Relaxed structures: Pbcn FeAl3Si2(001) on Imma Zn2SnO4(001) [spinel (100)]

1 cell of FeAl3Si2(001) on 1 of Zn2SnO4(001), with [100] along [100]; the film is strained by +3.7% and −0.4% in the plane and −0.4% along its normal. The learned potential PET-MAD placed the film on the substrate, for up to three pairs of terminations. DFT then relaxed up to 6 Å on each side of the interface, with the rest of the substrate held and the rest of the film rigid, and the same atoms of each slab alone.

The interface (18 Al, 6 Fe, 48 O, 12 Si, 12 Sn and 24 Zn atoms), relaxed in r2SCAN+rVV10:
120
Lattice="5.9844 0 0 0 6.236 0 0 0 51.84" pbc="T T F"
Zn 2.978 4.676 6.719
O 5.98 0.123 6.968
O 5.983 2.992 6.969
Zn 1.309 1.557 7.111
Zn 4.669 1.558 7.105
O 2.989 0.202 7.158
O 2.989 2.913 7.157
Zn 5.981 4.676 7.834
O 1.63 4.675 9.194
O 4.353 4.677 9.197
Sn 2.992 0.018 9.268
O 1.607 1.558 9.27
O 4.376 1.558 9.271
Sn 2.992 3.098 9.267
Zn 0.001 1.558 10.468
O 2.992 3.232 11.301
O 2.992 6.123 11.301
Zn 1.496 4.677 11.395
Zn 4.488 4.677 11.395
O 0 3.224 11.522
O 0 6.13 11.522
Zn 2.992 1.559 12.338
Sn 0 0 13.56
O 1.399 1.559 13.566
O 4.585 1.559 13.566
Sn 0 3.118 13.56
O 1.399 4.677 13.554
O 4.585 4.677 13.554
Zn 2.992 4.677 14.782
O 0 0.106 15.598
O 0 3.013 15.598
Zn 1.496 1.559 15.725
Zn 4.488 1.559 15.725
O 2.992 0.106 15.852
O 2.992 3.013 15.852
Zn 0 4.677 16.668
Sn 2.992 0 17.89
O 1.593 1.559 17.884
O 4.391 1.559 17.884
Sn 2.992 3.118 17.89
O 1.593 4.677 17.895
O 4.391 4.677 17.895
Zn 0 1.559 19.111
O 2.992 3.224 19.928
O 2.992 6.13 19.928
Zn 1.496 4.677 20.055
Zn 4.488 4.677 20.055
O 0 3.224 20.181
O 0 6.13 20.181
Zn 2.992 1.559 20.998
Sn 0 0 22.22
O 1.399 1.559 22.225
O 4.585 1.559 22.225
Sn 0 3.118 22.22
O 1.399 4.677 22.214
O 4.585 4.677 22.214
Zn 2.992 4.677 23.441
O 0 0.106 24.258
O 0 3.013 24.258
Zn 1.496 1.559 24.384
Zn 4.488 1.559 24.384
O 2.992 0.106 24.511
O 2.992 3.013 24.511
Zn 0 4.677 25.327
Sn 2.99 3.119 26.533
Sn 2.99 6.22 26.531
O 1.587 1.55 26.566
O 4.394 1.551 26.57
O 1.575 4.671 26.558
O 4.408 4.67 26.56
Zn 0 1.539 27.863
O 2.987 3.257 28.537
O 2.989 6.072 28.539
Zn 1.45 4.667 28.739
Zn 4.54 4.667 28.726
O 0.01 3.158 29.017
O 0.005 6.167 29.041
Zn 2.976 1.545 29.39
O 4.451 4.625 30.774
O 1.513 4.655 30.829
O 1.656 1.542 30.924
O 4.319 1.56 30.908
Sn 0.011 0.009 31.13
Sn 5.978 3.066 31.089
Al 3.002 4.637 31.773
Al 3.018 1.636 32.15
Al 0.062 2.847 33.82
Al 5.462 5.813 33.817
Si 2.765 6.073 33.84
Si 3.064 3.425 33.964
Fe 4.247 1.557 34.917
Fe 1.288 4.637 35.014
Si 0.374 0.597 35.876
Si 5.178 3.74 35.934
Al 2.047 2.394 36.001
Al 3.506 5.542 36.114
Al 4.303 1.622 37.27
Al 1.27 4.714 37.307
Al 0.445 0.794 38.589
Al 5.101 3.898 38.587
Si 2.25 2.702 38.77
Si 3.296 5.809 38.771
Fe 4.266 1.7 39.653
Fe 1.276 4.819 39.653
Si 0.303 2.693 40.54
Si 5.245 5.817 40.537
Al 2.106 0.787 40.722
Al 3.439 3.911 40.719
Al 4.269 1.66 41.983
Al 1.267 4.765 41.981
Al 0.486 2.466 43.226
Al 5.059 5.594 43.221
Si 2.278 0.543 43.402
Si 3.262 3.671 43.399
Fe 4.307 1.537 44.293
Fe 1.241 4.656 44.291
Si 0.364 0.572 45.048
Si 5.173 3.693 45.037
Al 2.181 2.427 45.319
Al 3.371 5.543 45.321

The strained slab of Pbcn FeAl3Si2(001) alone (18 Al, 6 Fe and 12 Si atoms), relaxed in r2SCAN+rVV10:
36
Lattice="5.9844 0 0 0 6.236 0 0 0 25.92" pbc="T T F"
Al 3.405 1.83 6.57
Al 1.623 4.319 6.612
Al 0.304 2.248 7.817
Al 5.208 5.411 7.886
Si 2.12 0.346 8.108
Si 3.402 3.656 8.326
Fe 4.227 1.435 8.957
Fe 1.317 4.556 9.079
Si 0.27 0.423 9.871
Si 5.331 3.524 9.884
Al 2.039 2.322 10.054
Al 3.454 5.543 10.078
Al 4.254 1.556 11.315
Al 1.31 4.643 11.356
Al 0.439 0.702 12.598
Al 5.094 3.805 12.596
Si 2.244 2.61 12.779
Si 3.29 5.717 12.78
Fe 4.26 1.608 13.663
Fe 1.269 4.726 13.662
Si 0.296 2.6 14.549
Si 5.238 5.724 14.547
Al 2.099 0.694 14.732
Al 3.432 3.818 14.728
Al 4.263 1.568 15.992
Al 1.26 4.673 15.99
Al 0.48 2.374 17.235
Al 5.052 5.502 17.231
Si 2.272 0.451 17.411
Si 3.255 3.579 17.408
Fe 4.301 1.444 18.302
Fe 1.235 4.564 18.301
Si 5.167 3.601 19.047
Si 0.358 0.48 19.058
Al 2.175 2.334 19.329
Al 3.365 5.45 19.33

The interface (18 Al, 6 Fe, 48 O, 12 Si, 12 Sn and 24 Zn atoms), relaxed in r2SCAN+rVV10:
120
Lattice="5.9844 0 0 0 6.236 0 0 0 53.76" pbc="T T F"
Zn 2.978 4.676 7.431
O 5.98 0.123 7.68
O 5.983 2.992 7.681
Zn 1.309 1.557 7.823
Zn 4.669 1.558 7.817
O 2.989 0.202 7.87
O 2.989 2.913 7.869
Zn 5.981 4.676 8.546
O 1.63 4.675 9.906
O 4.353 4.677 9.909
Sn 2.992 0.018 9.98
O 1.607 1.558 9.982
O 4.376 1.558 9.983
Sn 2.992 3.098 9.979
Zn 0.001 1.558 11.18
O 2.992 3.232 12.012
O 2.992 6.123 12.013
Zn 1.496 4.677 12.107
Zn 4.488 4.677 12.107
O 0 3.224 12.234
O 0 6.13 12.234
Zn 2.992 1.559 13.05
Sn 0 0 14.272
O 1.399 1.559 14.277
O 4.585 1.559 14.277
Sn 0 3.118 14.272
O 1.399 4.677 14.266
O 4.585 4.677 14.266
Zn 2.992 4.677 15.494
O 0 0.106 16.31
O 0 3.013 16.31
Zn 1.496 1.559 16.437
Zn 4.488 1.559 16.437
O 2.992 0.106 16.564
O 2.992 3.013 16.564
Zn 0 4.677 17.38
Sn 2.992 0 18.602
O 1.593 1.559 18.596
O 4.391 1.559 18.596
Sn 2.992 3.118 18.602
O 1.593 4.677 18.607
O 4.391 4.677 18.607
Zn 0 1.559 19.823
O 2.992 3.224 20.64
O 2.992 6.13 20.64
Zn 1.496 4.677 20.767
Zn 4.488 4.677 20.767
O 0 3.224 20.893
O 0 6.13 20.893
Zn 2.992 1.559 21.709
Sn 0 0 22.931
O 1.399 1.559 22.937
O 4.585 1.559 22.937
Sn 0 3.118 22.931
O 1.399 4.677 22.926
O 4.585 4.677 22.926
Zn 2.992 4.677 24.153
O 0 0.106 24.969
O 0 3.013 24.969
Zn 1.496 1.559 25.096
Zn 4.488 1.559 25.096
O 2.992 0.106 25.223
O 2.992 3.013 25.223
Zn 0 4.677 26.039
Sn 2.967 3.124 27.249
Sn 2.998 6.227 27.248
O 1.591 1.55 27.271
O 4.38 1.564 27.293
O 1.581 4.687 27.261
O 4.396 4.666 27.285
Zn 0 1.514 28.529
O 2.975 3.271 29.275
O 2.944 6.088 29.287
Zn 4.552 4.598 29.408
Zn 1.435 4.747 29.431
O 5.923 6.109 29.623
O 0.172 3.167 29.68
Zn 2.887 1.522 30.165
O 4.297 1.968 31.467
O 4.488 4.522 31.505
Sn 0.126 3.035 31.723
Sn 5.51 0.127 31.798
O 1.713 4.503 31.938
O 1.96 1.933 31.977
Al 3.228 3.402 32.26
Al 2.245 1.292 33.697
Al 1.463 4.795 33.75
Si 5.346 2.566 34.265
Si 4.036 5.722 34.289
Fe 0.228 0.406 34.937
Fe 3.296 3.531 34.88
Si 1.303 2.54 35.72
Al 5.489 4.478 35.944
Si 2.212 5.669 35.936
Al 3.986 1.361 36.009
Al 0.199 0.562 37.24
Al 3.272 3.657 37.238
Al 1.08 2.78 38.504
Al 2.408 5.912 38.506
Si 4.214 1.585 38.688
Si 5.26 4.692 38.688
Fe 0.245 0.583 39.571
Fe 3.239 3.701 39.57
Si 2.266 1.575 40.457
Si 1.223 4.699 40.455
Al 5.402 2.793 40.636
Al 4.069 5.905 40.64
Al 0.25 0.527 41.918
Al 3.214 3.64 41.882
Al 2.468 1.343 43.154
Al 1.072 4.464 43.193
Si 5.228 2.548 43.338
Si 4.229 5.631 43.372
Fe 0.278 0.417 44.237
Fe 3.242 3.522 44.165
Si 1.133 2.513 45.001
Si 2.286 5.737 45.067
Al 4.18 1.31 45.309
Al 5.372 4.471 45.334
Al 2.922 3.66 46.547

The strained slab of Pbcn FeAl3Si2(001) alone (18 Al, 6 Fe and 12 Si atoms), relaxed in r2SCAN+rVV10:
36
Lattice="5.9844 0 0 0 6.236 0 0 0 28" pbc="T T F"
Al 3.517 3.738 6.986
Al 2.173 1.344 8.28
Al 0.984 4.529 8.286
Si 5.26 2.574 8.548
Si 4.063 5.802 8.504
Fe 0.105 0.465 9.345
Fe 3.106 3.577 9.368
Si 1.128 2.583 10.243
Si 2.142 5.687 10.221
Al 3.935 1.415 10.409
Al 5.258 4.52 10.389
Al 0.116 0.538 11.667
Al 3.134 3.684 11.678
Al 0.958 2.815 12.935
Al 2.287 5.947 12.937
Si 4.092 1.62 13.118
Si 5.138 4.727 13.119
Fe 0.123 0.618 14.002
Fe 3.117 3.736 14.001
Si 2.144 1.61 14.888
Si 1.101 4.734 14.886
Al 5.28 2.828 15.067
Al 3.947 5.94 15.071
Al 0.128 0.562 16.349
Al 3.092 3.674 16.313
Al 2.346 1.378 17.585
Al 0.95 4.499 17.623
Si 5.106 2.583 17.769
Si 4.107 5.666 17.803
Fe 3.12 3.557 18.596
Fe 0.156 0.452 18.668
Si 1.011 2.548 19.432
Si 2.164 5.772 19.498
Al 4.058 1.345 19.739
Al 5.25 4.506 19.765
Al 2.8 3.695 20.978

The interface (18 Al, 6 Fe, 48 O, 12 Si, 12 Sn and 24 Zn atoms), relaxed in r2SCAN+rVV10:
120
Lattice="5.9844 0 0 0 6.236 0 0 0 53.76" pbc="T T F"
O 1.336 4.676 7.213
O 4.644 4.676 7.21
O 1.316 1.557 7.276
O 4.663 1.557 7.274
Sn 5.982 3.121 7.422
Sn 5.983 6.23 7.422
Zn 2.992 4.674 8.39
O 5.979 0.104 9.428
Zn 1.52 1.557 9.421
Zn 4.455 1.558 9.417
O 5.981 3.012 9.429
O 2.989 0.082 9.543
O 2.988 3.032 9.544
Zn -0.001 4.676 10.455
O 1.601 1.558 11.589
O 4.383 1.558 11.59
Sn 2.993 3.117 11.594
O 1.602 4.675 11.635
O 4.38 4.677 11.634
Sn 2.992 6.235 11.594
Zn 0 1.559 12.818
O 2.992 3.224 13.634
O 2.992 6.13 13.634
Zn 1.496 4.677 13.761
Zn 4.488 4.677 13.761
O 0 3.224 13.888
O 0 6.13 13.888
Zn 2.992 1.559 14.704
Sn 0 0 15.926
O 1.399 1.559 15.932
O 4.585 1.559 15.932
Sn 0 3.118 15.926
O 1.399 4.677 15.92
O 4.585 4.677 15.92
Zn 2.992 4.677 17.148
O 0 0.106 17.964
O 0 3.013 17.964
Zn 1.496 1.559 18.091
Zn 4.488 1.559 18.091
O 2.992 0.106 18.218
O 2.992 3.013 18.218
Zn 0 4.677 19.034
O 1.593 1.559 20.25
O 4.391 1.559 20.25
Sn 2.992 0 20.256
Sn 2.992 3.118 20.256
O 1.593 4.677 20.261
O 4.391 4.677 20.261
Zn 0 1.559 21.478
O 2.992 3.224 22.294
O 2.992 6.13 22.294
Zn 1.496 4.677 22.421
Zn 4.488 4.677 22.421
O 0 3.224 22.547
O 0 6.13 22.547
Zn 2.992 1.559 23.364
Sn 0 0 24.585
O 1.399 1.559 24.591
O 4.585 1.559 24.591
Sn 0 3.118 24.585
O 1.399 4.677 24.58
O 4.585 4.677 24.58
Zn 2.992 4.677 25.807
O 0.005 0.115 26.62
O 0.004 3.007 26.628
Zn 1.514 1.551 26.721
Zn 4.487 1.556 26.73
O 3.01 0.109 26.876
O 3.004 3.008 26.867
Zn 5.983 4.689 27.69
O 1.605 1.55 28.913
O 4.363 1.558 28.901
Sn 2.97 3.156 28.89
O 1.606 4.689 28.852
Sn 2.986 6.201 28.911
O 4.428 4.686 28.98
Zn 5.96 1.862 29.918
O 3.089 3.176 30.911
O 2.996 6.066 30.949
O 0.242 3.431 31.059
Zn 4.534 4.576 31.281
Zn 1.786 4.636 31.633
O 5.346 1.127 32.046
Zn 3.232 1.501 31.964
Al 0.12 2.651 32.658
Al 5.278 0.192 33.619
Al 4.118 3.874 33.898
Si 1.299 4.84 34.041
Si 2.327 1.76 34.185
Fe 0.32 2.792 34.959
Fe 3.245 5.888 34.998
Si 4.34 1.687 35.664
Al 1.016 0.539 35.921
Si 5.282 4.88 35.854
Al 2.434 3.706 36.017
Al 0.241 2.834 37.26
Al 3.195 6.016 37.26
Al 4.052 2.015 38.529
Al 5.381 5.147 38.53
Si 1.202 0.819 38.712
Si 2.248 3.927 38.712
Fe 0.227 2.936 39.594
Fe 3.218 6.053 39.595
Si 5.238 0.81 40.481
Si 4.196 3.934 40.479
Al 2.39 2.028 40.66
Al 1.057 5.14 40.664
Al 0.202 2.874 41.906
Al 3.222 5.997 41.942
Al 5.441 0.578 43.178
Al 4.044 3.699 43.217
Si 2.216 1.783 43.362
Si 1.217 4.866 43.396
Fe 0.23 2.757 44.189
Fe 3.251 5.888 44.261
Si 4.105 1.748 45.025
Si 5.258 4.972 45.091
Al 1.168 0.545 45.333
Al 2.36 3.706 45.358
Al 5.894 2.895 46.572
